Relaxed point defects in BaGeGa2S6 (P1)

Each is one defect in a periodic cell, named by the atoms that it adds and removes. Nearby atoms may have rearranged, and its site needn't be the most stable one. Unless it was free, the lattice is the bulk crystal's, which may come from another functional.

One interstitial Ge atom (Ba6Ga12Ge7S36, charge +4), loosely relaxed in r2SCAN:
61
Lattice="0.226 7.6306 -6.0925 -3.5146 3.5402 11.9475 11.3481 -1.3757 6.2817" pbc="T T T"
S 1.096 7.726 -2.914
S 2.102 4.814 -0.859
Ba 5.355 6.299 -0.267
Ba -0.858 6.382 0.016
S 2.193 7.886 0.726
S 3.26 1.566 0.753
Ga 2.226 3.582 1.089
S -1.071 9.387 1.512
S 0.056 3.187 1.591
S 6.294 3.289 1.89
S 3.356 4.997 2.501
Ge 3.029 0.497 2.677
Ge 2.178 6.88 2.69
Ga 8.662 7.089 2.679
S 9.332 4.791 2.915
S 6.411 6.566 3.024
S 0.057 6.388 3.269
S 7.235 -0.047 3.399
Ge 7.172 4.564 3.521
Ge -1.002 8.377 3.48
Ge 0.086 2.182 3.557
Ga 6.071 1.774 3.685
S 3.951 1.552 4.385
S 3.198 7.91 4.381
S 10.504 1.721 4.559
S -0.163 9.675 5.07
S 0.882 3.447 5.193
S 6.666 3.375 5.293
Ba 3.941 5.08 6.268
S 8.433 0.304 6.744
S 7.218 6.428 6.699
S 0.845 6.433 6.765
Ga -0.227 8.428 6.984
Ga 0.866 2.24 7.143
Ga 6.209 8.415 7.13
Ga 7.359 2.159 7.454
S -2.41 8.054 7.497
S 5.153 1.7 7.615
S 4.024 8.061 7.615
S 0.925 9.8 8.384
S 1.978 3.606 8.604
S 8.496 3.628 8.618
Ga 7.154 5.476 8.745
Ge 0.871 5.543 8.802
S -1.293 5.082 9.254
S 5.051 4.979 9.37
Ge -2.308 7.085 9.485
Ga 4.127 7.011 9.603
Ga 4.996 0.96 9.72
S 1.967 6.586 10.422
S 8.294 6.569 10.468
S 9.379 0.355 10.594
S 5.978 2.078 11.324
S 4.904 8.39 11.272
Ba -3.41 3.652 11.523
Ba 2.939 3.366 11.999
Ba 8.94 3.56 12.089
S 5.87 4.978 12.785
Ga 5.038 6.979 12.952
S 7.135 2.177 14.634
Ga 5.889 4.047 14.849

One interstitial Ge atom (Ba6Ga12Ge7S36, charge +2), loosely relaxed in r2SCAN:
61
Lattice="0.226 7.6306 -6.0925 -3.5146 3.5402 11.9475 11.3481 -1.3757 6.2817" pbc="T T T"
S 1.351 7.699 -2.718
S 2.093 4.774 -0.783
Ba 5.121 6.41 0.178
S 2.074 7.753 0.702
S 3.255 1.566 0.821
Ga 2.08 3.511 1.123
Ga 8.41 3.585 1.234
S -0.087 2.957 1.546
S -1.061 9.391 1.519
S 6.304 2.944 1.724
S 9.673 4.979 2.468
S 3.182 4.896 2.562
Ge 2.079 6.833 2.723
Ge 3.267 0.58 2.81
Ga 8.342 6.751 2.857
S -0.065 6.346 3.216
S 6.193 6.315 3.351
S 7.581 0.121 3.508
Ge -0.993 8.382 3.479
Ge 0.017 2.035 3.565
Ga 5.291 8.378 3.562
Ga 6.391 2.118 3.79
S 3.13 7.896 4.341
S 10.567 1.844 4.422
S 4.254 1.585 4.505
S 0.827 3.379 5.129
S 0.017 9.606 5.051
Ge 8.934 -0.818 5.192
S 7.148 3.524 5.344
Ba 4.278 5.135 6.005
Ba -2.759 11.004 5.972
Ba 10.114 4.889 6.111
S 0.951 6.368 6.674
S 7.215 6.548 6.815
S 7.911 0.309 7.012
Ga 0.053 8.418 7.023
Ga 0.88 2.169 7.081
Ga 6.203 8.553 7.083
Ga 6.999 2.41 7.304
S -2.143 8.023 7.512
S 3.999 8.2 7.5
S 4.862 1.869 7.71
S 1.139 9.866 8.432
S 2.015 3.555 8.484
S 8.308 3.624 8.689
Ge 0.842 5.431 8.679
Ga 7.136 5.578 8.834
S -1.301 5.001 9.25
S 4.974 5.132 9.323
Ga 3.907 7.092 9.423
Ge -2.185 7.055 9.507
S 1.826 6.567 10.276
S 9.318 0.219 10.595
S 8.314 6.642 10.553
S 5.932 2.095 11.231
S 4.321 8.389 11.291
Ba 3.1 3.665 11.799
Ba 8.961 3.483 11.952
S 5.988 5.227 12.597
S 7.195 2.268 14.554
Ga 6.131 4.259 14.575

One interstitial Ge atom (Ba6Ga12Ge7S36, charge +3, atomic moments summing to 0.7 μB), loosely relaxed in r2SCAN:
61
Lattice="0.226 7.6306 -6.0925 -3.5146 3.5402 11.9475 11.3481 -1.3757 6.2817" pbc="T T T"
S 1.322 7.71 -2.731
S 2.09 4.79 -0.799
Ba 5.093 6.371 0.176
S 2.079 7.79 0.7
S 3.25 1.588 0.835
Ga 2.085 3.538 1.117
Ga 8.469 3.562 1.286
S -0.078 2.98 1.544
S -1.079 9.417 1.52
S 6.331 2.971 1.687
S 9.734 4.96 2.486
S 3.187 4.923 2.56
Ge 2.115 6.878 2.723
Ge 3.237 0.587 2.813
Ga 8.389 6.722 2.836
S -0.038 6.403 3.213
S 6.247 6.316 3.335
S 7.494 0.16 3.405
Ge -0.99 8.424 3.493
Ge 0.011 2.051 3.555
Ga 5.372 8.38 3.627
Ga 6.333 2.181 3.777
S 3.18 7.926 4.347
S 4.234 1.614 4.502
S 10.57 1.804 4.489
Ge 8.766 -0.894 4.991
S 0.819 3.402 5.112
S -0.008 9.668 5.067
S 7.189 3.537 5.32
Ba 4.268 5.103 5.997
Ba 10.175 4.925 6.097
S 0.927 6.401 6.673
S 7.221 6.534 6.842
S 7.947 0.232 6.911
Ga 0.008 8.447 7.026
Ga 0.862 2.196 7.062
Ga 6.154 8.485 7.151
Ga 7.082 2.4 7.262
S -2.182 8.035 7.523
S 3.951 8.15 7.509
S 4.977 1.816 7.737
S 2.015 3.561 8.465
S 1.108 9.87 8.451
S 8.361 3.608 8.664
Ge 0.831 5.429 8.658
Ga 7.146 5.537 8.846
S -1.324 5.003 9.206
S 4.989 5.062 9.343
Ga 3.88 6.993 9.395
Ge -2.192 7.061 9.507
S 1.809 6.534 10.295
S 8.313 6.638 10.545
S 9.3 0.245 10.561
S 5.994 2.094 11.344
S 4.375 8.321 11.255
Ba 3.074 3.622 11.782
Ba 9.066 3.557 11.896
Ba -3.02 3.448 12.033
S 6.035 5.195 12.622
Ga 6.124 4.309 14.626
S 6.959 2.18 14.892

S in place of one Ba atom (Ba5Ga12Ge6S37, charge +2), loosely relaxed in r2SCAN:
60
Lattice="0.226 7.6306 -6.0925 -3.5146 3.5402 11.9475 11.3481 -1.3757 6.2817" pbc="T T T"
S 1.151 7.72 -2.79
S 1.984 4.802 -0.81
Ba 5.235 6.433 0.096
S 3.056 1.542 0.742
S 2.137 7.805 0.783
Ga 2.014 3.529 1.106
S 6.458 2.415 1.449
Ga 8.464 3.671 1.354
S -1.058 9.308 1.495
S -0.144 3.103 1.637
S 3.207 4.889 2.512
Ge 3.058 0.509 2.684
S 9.538 4.916 2.811
Ge 2.12 6.846 2.784
Ga 8.304 6.861 2.822
S -0.05 6.368 3.249
S 6.15 6.409 3.266
Ge -1.072 8.375 3.499
Ga 5.209 8.491 3.542
Ga 6.306 1.654 3.621
Ge -0.056 2.091 3.595
S 4.174 1.501 4.349
S 3.133 7.932 4.404
S 10.595 1.576 4.642
S 7.224 3.117 5.036
S -0.282 9.683 5.085
S 0.857 3.368 5.163
Ba 4.259 4.766 5.821
Ba 10.219 4.928 6.11
S 6.957 6.621 6.605
S 0.928 6.441 6.685
S 8.202 0.202 6.892
Ga -0.181 8.404 6.967
Ga 6.271 8.724 6.997
Ga 0.886 2.218 7.167
Ga 7.172 2.193 7.162
S -2.387 7.868 7.502
S 4.983 1.855 7.598
S 4.091 9.054 8.108
S 8.279 3.705 8.446
S 2.042 3.602 8.535
S 0.802 9.746 8.52
Ga 7.047 5.614 8.63
Ge 0.954 5.53 8.715
S 4.873 5.263 9.045
S -1.16 5.02 9.305
Ge -2.216 6.972 9.526
Ga 4.005 7.184 9.701
S 1.832 6.838 10.269
S 8.185 6.568 10.42
S 9.239 0.304 10.622
S 5.878 2.278 11.187
S 4.852 8.36 11.432
Ba 9.093 3.496 11.792
Ba 7.947 9.748 12.103
S 4.031 4.447 12.341
S 5.921 5.087 12.895
S 7.452 2.174 14.488
Ga 6.199 3.926 14.913
S 4.092 3.075 15.502

S in place of one Ba atom (Ba5Ga12Ge6S37, charge -2), loosely relaxed in r2SCAN:
60
Lattice="0.226 7.6306 -6.0925 -3.5146 3.5402 11.9475 11.3481 -1.3757 6.2817" pbc="T T T"
S 1.088 7.699 -2.707
S 2.03 4.781 -0.814
Ba 5.518 6.488 -0.156
Ba 11.386 6.229 0.352
S 2.729 1.499 0.611
S 2.17 7.841 0.672
Ga 1.933 3.543 1.139
Ga 8.566 3.462 1.105
S -1.035 9.376 1.515
S 6.322 2.972 1.704
S -0.211 3.137 1.693
Ge 4.159 0.697 2.094
S 3.186 4.895 2.482
S 9.486 4.812 2.664
Ge 2.148 6.868 2.668
Ga 8.301 6.76 2.878
S 6.133 6.263 3.235
S -0.01 6.392 3.163
Ge -1.028 8.38 3.489
Ga 5.269 8.374 3.526
Ge -0.103 1.957 3.609
S 7.445 0.068 3.752
Ga 6.535 2.074 3.885
S 4.281 1.646 4.115
S 3.13 7.931 4.311
S 10.598 1.599 4.589
S -0.18 9.692 5.044
S 0.688 3.407 5.143
S 7.247 3.509 5.414
Ba 10.279 5.014 5.914
Ba 4.348 5.133 6.076
S 0.883 6.427 6.612
S 7.262 6.494 6.815
Ga -0.095 8.449 6.947
S 8.227 0.175 6.993
Ga 0.902 2.242 7.082
Ga 6.189 8.498 7.065
Ga 7.258 2.209 7.313
S -2.275 7.988 7.504
S 5.047 1.761 7.587
S 4.041 8.069 7.554
S 2.047 3.629 8.47
S 0.903 9.738 8.503
S 8.386 3.583 8.712
Ge 0.915 5.538 8.653
Ga 7.128 5.465 8.806
S -1.228 5.041 9.151
S 5.015 4.979 9.342
Ge -2.25 7.019 9.5
Ga 4.078 7.003 9.521
S 1.855 6.793 10.191
S 8.281 6.559 10.517
S 9.136 0.311 10.642
S 5.984 2.007 11.204
S 4.86 8.301 11.232
Ba 8.84 3.459 12.021
S 6.017 5.023 12.825
S 2.551 4.634 12.858
S 7.172 2.14 14.621
Ga 5.954 4.016 14.831

S in place of one Ba atom (Ba5Ga12Ge6S37, charge -4), relaxed in r2SCAN:
60
Lattice="0.226 7.6306 -6.0925 -3.5146 3.5402 11.9475 11.3481 -1.3757 6.2817" pbc="T T T"
S 1.265 7.732 -2.712
S 1.983 4.747 -0.789
Ba 5.643 6.338 -0.076
S 2.16 7.802 0.718
S 3.344 1.583 0.874
Ga 2.147 3.504 1.097
Ga 8.533 3.667 1.166
S 6.333 3.224 1.635
S -1.034 9.384 1.561
S -0.001 3.204 1.717
S 3.291 4.916 2.525
S 9.597 4.964 2.687
Ge 2.128 6.802 2.691
Ga 8.439 6.877 2.697
Ge 3.169 0.55 2.793
S -0.038 6.35 3.15
S 7.258 0.121 3.328
S 6.288 6.402 3.254
Ge -0.988 8.382 3.536
Ga 5.276 8.383 3.485
Ge 0.04 2.085 3.592
Ga 6.348 2.161 3.615
S 3.169 7.868 4.321
S 4.223 1.603 4.44
S 10.36 1.953 4.442
S 0.049 9.52 5.102
S 0.83 3.374 5.238
S 7.044 3.498 5.3
Ba 10.064 4.828 5.902
Ba 4.11 5.077 6.188
S 1.006 6.384 6.695
S 8.22 0.308 6.823
S 7.175 6.537 6.769
Ga -0.116 8.304 7.023
Ga 6.132 8.56 7.059
Ga 0.931 2.194 7.218
Ga 7.129 2.224 7.194
S 4.946 1.822 7.61
S -2.241 7.753 7.604
S 3.988 8.096 7.571
S 0.954 9.782 8.466
S 2.015 3.627 8.562
S 8.335 3.583 8.591
Ge 0.527 5.488 8.817
Ga 7.181 5.531 8.788
S 5.037 5.07 9.325
Ge -2.298 6.732 9.65
Ga 4.06 7.106 9.616
S -1.85 4.565 10.159
S 1.955 6.622 10.322
S 8.316 6.533 10.531
S 9.308 0.322 10.576
S 5.822 2.104 11.194
S 4.957 8.426 11.199
S -3.255 3.869 11.368
Ba 3.024 3.873 11.928
Ba 8.825 3.565 11.982
S 5.927 5.158 12.77
S 7.151 2.272 14.421
Ga 5.917 4.128 14.818

S in place of one Ba atom (Ba5Ga12Ge6S37, charge +1, atomic moments summing to 0.7 μB), loosely relaxed in r2SCAN:
60
Lattice="0.226 7.6306 -6.0925 -3.5146 3.5402 11.9475 11.3481 -1.3757 6.2817" pbc="T T T"
S 1.208 7.744 -2.793
S 1.972 4.781 -0.848
Ba 5.39 6.475 -0.01
S 3.124 1.545 0.726
S 2.145 7.81 0.734
Ga 2.066 3.529 1.076
Ga 8.534 3.78 1.26
S -1.066 9.319 1.524
S 6.425 2.739 1.558
S -0.096 3.102 1.613
S 3.242 4.901 2.471
Ge 3.118 0.56 2.699
S 9.635 4.968 2.74
Ge 2.156 6.85 2.736
Ga 8.351 6.874 2.816
S -0.007 6.356 3.235
S 6.211 6.352 3.236
Ge -1.04 8.348 3.516
S 7.34 -0.179 3.584
Ge -0.016 2.101 3.581
Ga 5.274 8.434 3.55
Ga 6.343 1.847 3.721
S 4.157 1.621 4.362
S 3.166 7.904 4.376
S 10.535 1.592 4.606
S -0.252 9.674 5.094
S 7.18 3.332 5.174
S 0.834 3.395 5.17
Ba 4.269 4.86 5.92
Ba 10.167 4.912 6.11
S 0.893 6.441 6.697
S 7.097 6.508 6.667
S 8.244 0.222 6.891
Ga -0.184 8.421 6.998
Ga 6.202 8.561 7.036
Ga 0.879 2.205 7.146
Ga 7.193 2.207 7.19
S -2.395 7.885 7.492
S 5.011 1.809 7.612
S 4.029 8.462 7.779
S 2.019 3.595 8.526
S 8.346 3.62 8.543
S 0.826 9.77 8.533
Ge 0.915 5.514 8.719
Ga 7.093 5.515 8.692
S 4.954 5.073 9.172
S -1.22 4.999 9.268
Ge -2.275 6.96 9.502
Ga 4.036 7.057 9.6
S 1.849 6.774 10.266
S 8.227 6.528 10.455
S 9.284 0.301 10.619
S 5.962 2.134 11.223
S 4.898 8.37 11.272
Ba 8.997 3.429 11.885
S 3.784 4.748 12.379
S 5.76 5.099 12.922
S 7.26 2.164 14.569
Ga 5.94 3.901 14.971
Ba 7.756 2.161 18.113

S in place of one Ba atom (Ba5Ga12Ge6S37, charge -1, atomic moments summing to 0.7 μB), loosely relaxed in r2SCAN:
60
Lattice="0.226 7.6306 -6.0925 -3.5146 3.5402 11.9475 11.3481 -1.3757 6.2817" pbc="T T T"
S 1.241 7.746 -2.798
S 2.003 4.788 -0.861
Ba 5.393 6.451 -0.085
Ba 11.459 6.226 0.248
S 2.9 1.538 0.561
S 2.162 7.834 0.664
Ga 8.562 3.489 1.103
Ga 1.97 3.552 1.08
S -1.04 9.373 1.509
S -0.167 3.116 1.618
S 6.286 2.987 1.782
Ge 3.925 0.668 2.31
S 3.209 4.899 2.436
S 9.545 4.84 2.622
Ge 2.147 6.86 2.664
Ga 8.335 6.77 2.757
S 6.188 6.249 3.192
S -0.002 6.37 3.164
Ge -0.027 1.977 3.548
Ga 5.29 8.346 3.526
Ge -1.002 8.37 3.484
S 7.347 0.128 3.613
Ga 6.425 2.161 3.979
S 4.2 1.661 4.282
S 3.154 7.896 4.313
S 10.563 1.643 4.554
S 0.709 3.398 5.129
S -0.146 9.672 5.058
S 7.221 3.562 5.447
Ba 10.289 5.026 5.923
Ba 4.304 5.172 6.129
S 0.904 6.401 6.658
S 7.27 6.508 6.805
S 8.212 0.22 6.86
Ga -0.116 8.408 6.95
Ga 0.899 2.24 7.083
Ga 6.192 8.495 7.083
Ga 7.245 2.23 7.329
S -2.309 7.952 7.457
S 5.044 1.774 7.612
S 4.034 8.115 7.583
S 2.055 3.595 8.488
S 0.873 9.687 8.553
S 8.408 3.588 8.702
Ge 0.909 5.492 8.69
Ga 7.147 5.475 8.793
S -1.246 5.014 9.189
S 5.035 4.997 9.343
Ge -2.261 7.008 9.458
Ga 4.085 7.015 9.54
S 1.888 6.697 10.249
S 9.211 0.273 10.538
S 8.301 6.567 10.502
S 6.015 1.972 11.205
S 4.797 8.342 11.254
Ba 8.86 3.417 11.985
S 5.942 5.023 12.767
S 2.538 4.54 13.179
S 7.144 2.166 14.645
Ga 5.972 4.067 14.78

S in place of one Ba atom (Ba5Ga12Ge6S37, charge -3, atomic moments summing to 0.6 μB), loosely relaxed in r2SCAN:
60
Lattice="0.226 7.6306 -6.0925 -3.5146 3.5402 11.9475 11.3481 -1.3757 6.2817" pbc="T T T"
S 1.27 7.705 -2.773
S 2.018 4.684 -0.822
Ba 5.677 6.341 -0.053
S 2.14 7.793 0.686
S 3.45 1.607 0.919
Ga 2.19 3.502 1.114
Ga 8.552 3.691 1.167
S 0.031 3.137 1.646
S 6.358 3.254 1.635
S -1.008 9.443 1.6
S 3.311 4.939 2.503
S 9.621 4.986 2.686
Ge 2.138 6.821 2.672
Ga 8.431 6.882 2.71
Ge 3.188 0.53 2.812
S -0.022 6.362 3.155
S 7.227 0.13 3.309
S 6.291 6.402 3.286
Ge -0.975 8.386 3.549
Ga 5.281 8.385 3.495
Ge 0.066 2.074 3.567
Ga 6.332 2.177 3.609
S 3.161 7.882 4.313
S 4.216 1.603 4.45
S 10.266 1.978 4.455
S 0.854 3.38 5.193
S -0.016 9.526 5.17
S 7.038 3.503 5.298
Ba 10.032 4.885 5.919
Ba 4.147 5.088 6.176
S 1.009 6.349 6.747
S 8.212 0.307 6.832
S 7.208 6.558 6.767
Ga -0.119 8.261 7.07
Ga 6.14 8.561 7.064
Ga 0.954 2.205 7.181
Ga 7.122 2.227 7.189
S 4.948 1.819 7.622
S -2.25 7.615 7.616
S 3.997 8.108 7.564
S 2.069 3.605 8.536
S 0.932 9.741 8.512
S 8.347 3.589 8.569
Ge 0.595 5.444 8.849
Ga 7.187 5.536 8.776
S 5.052 5.065 9.317
Ga 4.082 7.103 9.601
Ge -2.421 6.755 9.692
S -1.952 4.567 10.331
S 1.987 6.611 10.339
S 8.32 6.541 10.52
S 9.332 0.336 10.561
S 5.836 2.11 11.206
S 4.987 8.429 11.181
Ba 8.783 3.53 11.875
Ba 3.063 3.88 11.917
S 5.934 5.178 12.753
S 7.138 2.304 14.445
Ga 5.865 4.153 14.783
S 7.831 2.498 17.548

S in place of one Ga atom (Ba6Ga11Ge6S37, charge +3), relaxed in r2SCAN:
60
Lattice="0.226 7.6306 -6.0925 -3.5146 3.5402 11.9475 11.3481 -1.3757 6.2817" pbc="T T T"
S 1.31 7.716 -2.732
S 1.861 4.73 -0.837
Ba 5.381 6.487 0.207
Ba 11.473 6.152 0.284
S 2.14 7.814 0.657
S 3.145 1.532 0.785
Ga 8.337 3.73 1.002
Ga 2.079 3.519 1.111
S -1.028 9.444 1.539
S -0.08 3.074 1.621
S 6.252 3.087 1.575
S 3.243 4.962 2.447
S 9.563 4.822 2.573
Ge 2.129 6.892 2.67
Ge 3.22 0.576 2.78
Ga 8.389 6.779 2.793
S -0.008 6.418 3.207
S 6.24 6.395 3.374
Ge -0.933 8.447 3.513
Ge 0.014 2.056 3.585
Ga 6.484 2.227 3.603
Ga 5.324 8.448 3.575
S 3.154 7.947 4.308
S 4.388 1.569 4.398
S 10.527 1.367 4.586
S 0.866 3.407 5.13
S -0.137 9.711 5.155
S 7.261 3.45 5.303
Ba 4.272 4.93 5.725
Ba 10.131 4.963 6.135
S 0.828 6.42 6.652
S 8.208 0.253 6.927
S 7.135 6.479 6.927
Ga 0.935 2.213 7.086
Ga -0.145 8.431 7.057
Ga 6 8.425 7.105
Ga 7.212 2.249 7.268
S -2.36 7.929 7.528
S 3.888 7.814 7.553
S 5.026 1.955 7.73
S 2.097 3.635 8.46
S 1.032 9.815 8.468
S 8.383 3.594 8.716
Ge 0.88 5.49 8.654
Ga 7.271 5.528 8.927
S -1.245 4.939 9.237
Ge -2.247 6.916 9.478
Ga 3.897 7.198 9.68
S 5.199 5.222 10.041
S 1.795 6.551 10.361
S 9.326 0.205 10.613
S 8.384 6.663 10.58
S 4.669 8.644 11.173
S 5.843 2.098 11.38
Ba 2.779 3.562 11.868
Ba 9.037 3.457 11.951
S 5.771 5.299 12.04
S 6.985 2.2 14.749
S 6.043 4.039 14.821
S 4.104 3.665 15.284

S in place of one Ga atom (Ba6Ga11Ge6S37, charge +1), loosely relaxed in r2SCAN:
60
Lattice="0.226 7.6306 -6.0925 -3.5146 3.5402 11.9475 11.3481 -1.3757 6.2817" pbc="T T T"
S 1.25 7.725 -2.743
S 2.408 4.826 -0.752
Ba 5.458 6.287 0.152
S 2.063 7.817 0.718
S 3.155 1.555 0.803
Ga 2.152 3.588 1.142
Ga 8.377 3.634 1.202
S 6.213 3.151 1.592
S -1.137 9.45 1.583
S -0.022 3.109 1.661
S 9.616 4.863 2.635
S 3.227 4.972 2.625
Ge 2.101 6.894 2.731
Ge 3.155 0.563 2.777
Ga 8.407 6.785 2.812
S -0.048 6.415 3.256
S 6.265 6.347 3.377
Ge -1.053 8.41 3.531
Ga 5.34 8.394 3.532
Ge 0.024 2.103 3.625
Ga 6.292 2.129 3.587
S 3.165 7.99 4.319
S 4.22 1.582 4.431
S 10.868 1.745 4.889
S -0.211 9.706 5.123
S 7.24 3.337 5.228
S 0.817 3.422 5.217
Ba 10.21 4.765 6.017
Ba 4.374 4.998 6.024
Ba 11.186 -1.224 6.24
S 0.89 6.455 6.644
S 8.231 0.175 6.888
S 7.241 6.576 6.867
Ga -0.148 8.447 7.04
Ga 6.053 8.489 7.045
Ga 0.819 2.195 7.144
Ga 7.22 2.177 7.208
S 3.935 7.992 7.55
S 5.034 1.774 7.622
S -2.284 8.015 7.638
S 2.054 3.601 8.447
S 1.014 9.837 8.435
S 8.387 3.57 8.606
Ge 0.91 5.51 8.645
Ga 7.167 5.467 8.825
S -1.194 5.036 9.239
S 5.043 4.978 9.389
Ga 4.094 7.006 9.566
Ge -2.097 7.073 9.656
S 1.936 6.547 10.301
S 9.323 0.246 10.618
S 8.251 6.589 10.562
S 4.903 8.336 11.206
S 5.893 2.107 11.269
Ba 2.816 3.6 11.727
Ba 9.008 3.549 11.998
S 5.792 5.011 12.769
S 6.82 2.487 14.626
S 5.616 4.177 14.669
S 3.66 3.541 14.947

S in place of one Ga atom (Ba6Ga11Ge6S37, charge +2, atomic moments summing to 0.7 μB), loosely relaxed in r2SCAN:
60
Lattice="0.226 7.6306 -6.0925 -3.5146 3.5402 11.9475 11.3481 -1.3757 6.2817" pbc="T T T"
S 1.26 7.723 -2.744
S 2.211 4.801 -0.805
Ba 5.38 6.465 0.169
S 2.158 7.84 0.685
S 3.142 1.538 0.791
Ga 8.344 3.689 1.021
Ga 2.127 3.56 1.109
S -1.037 9.454 1.54
S -0.04 3.11 1.642
S 6.247 3.077 1.598
S 9.592 4.832 2.535
S 3.259 4.978 2.511
Ge 2.138 6.906 2.69
Ge 3.165 0.572 2.779
Ga 8.417 6.778 2.779
S 0.004 6.425 3.213
S 6.263 6.392 3.352
Ge -0.93 8.451 3.504
Ge 0.018 2.089 3.604
Ga 6.387 2.111 3.6
Ga 5.351 8.444 3.576
S 3.18 7.966 4.315
S 4.27 1.602 4.413
S 10.733 1.644 4.778
S -0.124 9.717 5.137
S 0.853 3.429 5.162
S 7.264 3.37 5.241
Ba 4.308 4.922 5.728
Ba 10.212 4.777 5.99
Ba 11.199 -1.288 6.264
S 0.835 6.438 6.647
S 8.229 0.244 6.904
S 7.159 6.444 6.9
Ga -0.168 8.441 7.045
Ga 0.923 2.224 7.106
Ga 6.019 8.388 7.121
Ga 7.239 2.241 7.247
S 3.9 7.749 7.542
S -2.336 7.99 7.582
S 5.056 1.953 7.729
S 2.112 3.645 8.45
S 0.994 9.824 8.464
Ge 0.88 5.494 8.648
S 8.423 3.572 8.695
Ga 7.323 5.513 8.907
S -1.239 4.991 9.223
Ge -2.182 7.015 9.577
Ga 3.92 7.156 9.675
S 5.246 5.208 10.019
S 1.829 6.518 10.364
S 9.328 0.209 10.61
S 8.39 6.663 10.582
S 4.666 8.599 11.187
S 5.857 2.073 11.396
Ba 2.766 3.564 11.854
S 5.744 5.241 12.049
Ba 9.007 3.523 12.051
S 6.824 2.223 14.787
S 5.677 3.919 14.784
S 3.728 3.467 15.156

S in place of one Ge atom (Ba6Ga12Ge5S37, charge +2), loosely relaxed in r2SCAN:
60
Lattice="0.226 7.6306 -6.0925 -3.5146 3.5402 11.9475 11.3481 -1.3757 6.2817" pbc="T T T"
S 1.358 7.704 -2.959
S 2.118 4.736 -0.817
Ba 5.629 6.303 0.173
S 2.101 7.806 0.681
S 3.368 1.555 0.983
Ga 2.099 3.629 1.163
Ga 8.545 3.606 1.23
S -1.086 9.39 1.521
S -0.019 3.009 1.559
S 6.337 3.208 1.64
S 3.256 4.977 2.549
S 9.71 4.972 2.685
Ge 2.106 6.9 2.7
S 3.195 0.585 2.751
Ga 8.414 6.841 2.817
S -0.023 6.39 3.254
S 7.26 0.069 3.39
S 6.281 6.367 3.366
Ge -1.046 8.387 3.489
Ga 5.297 8.388 3.526
Ge 0.044 2.121 3.58
Ga 6.467 2.133 3.586
S 4.083 1.497 4.298
S 3.139 7.964 4.327
S 10.519 1.653 4.612
S -0.237 9.716 5.089
S 0.935 3.377 5.151
S 7.016 3.442 5.297
Ba 10.03 4.871 6.113
Ba 4.274 5.174 6.085
S 0.886 6.497 6.742
S 7.185 6.498 6.818
S 8.24 0.238 6.911
Ga -0.262 8.434 6.949
Ga 0.865 2.188 7.128
Ga 6.146 8.492 7.131
Ga 7.148 2.203 7.222
S 4.966 1.756 7.593
S -2.367 7.98 7.576
S 3.958 8.111 7.61
S 0.887 9.967 8.425
S 2.001 3.62 8.501
S 8.341 3.541 8.634
Ge 0.862 5.52 8.734
Ga 7.126 5.454 8.808
S -1.252 5.002 9.327
S 4.983 5.002 9.345
Ge -2.288 6.977 9.551
Ga 4.08 7.044 9.59
S 1.893 6.6 10.361
S 8.267 6.549 10.523
S 9.385 0.258 10.626
S 4.901 8.352 11.244
S 5.913 2.061 11.275
Ba 7.728 9.738 11.808
Ba 3.219 3.729 11.915
Ba 8.805 3.491 12.003
S 6.003 5.14 12.837
S 7.126 2.196 14.628
Ga 5.9 4.084 14.821

S in place of one Ge atom (Ba6Ga12Ge5S37, charge +1, atomic moments summing to 0.7 μB), loosely relaxed in r2SCAN:
60
Lattice="0.226 7.6306 -6.0925 -3.5146 3.5402 11.9475 11.3481 -1.3757 6.2817" pbc="T T T"
S 0.653 7.511 -2.892
S 2.188 4.682 -0.738
Ba 5.564 6.33 0.11
S 2.127 7.789 0.678
S 3.406 1.552 0.989
Ga 2.091 3.521 1.237
Ga 8.501 3.578 1.177
S -1.076 9.373 1.521
S -0.061 3.008 1.59
S 6.329 3.181 1.648
S 3.221 4.948 2.595
Ge 2.102 6.884 2.701
S 3.322 0.537 2.781
S 9.509 4.936 2.769
Ga 8.283 6.876 2.858
S -0.033 6.393 3.244
S 6.15 6.372 3.332
S 7.382 0.09 3.385
Ge -1.04 8.394 3.504
Ga 5.258 8.434 3.532
Ge -0.186 1.977 3.577
Ga 6.498 2.119 3.621
S 4.285 1.485 4.322
S 3.104 8 4.316
S 10.589 1.681 4.598
S 0.814 3.275 5.09
S -0.237 9.737 5.084
S 7.123 3.456 5.298
Ba 10.11 4.951 6.079
Ba 4.315 5.138 6.055
S 0.908 6.497 6.703
S 7.184 6.5 6.82
S 8.204 0.206 6.92
Ga -0.137 8.498 6.994
Ga 0.866 2.172 7.087
Ga 6.173 8.508 7.134
Ga 7.19 2.222 7.221
S 4.997 1.802 7.597
S -2.26 8.066 7.63
S 3.986 8.096 7.592
S 1.184 9.983 8.28
S 2.028 3.608 8.438
S 8.367 3.566 8.635
Ge 0.898 5.511 8.689
Ga 7.144 5.464 8.816
S -1.221 5.009 9.272
S 5.001 5.001 9.343
Ge -2.206 7.004 9.572
Ga 4.088 7.038 9.573
S 1.919 6.574 10.336
S 8.27 6.563 10.536
S 9.091 0.418 10.634
S 4.898 8.361 11.229
S 5.893 2.086 11.284
Ba 3.2 3.74 11.95
Ba 7.749 9.798 11.906
Ba 8.866 3.514 11.983
S 6.058 5.165 12.818
S 7.185 2.201 14.614
Ga 5.998 4.111 14.808
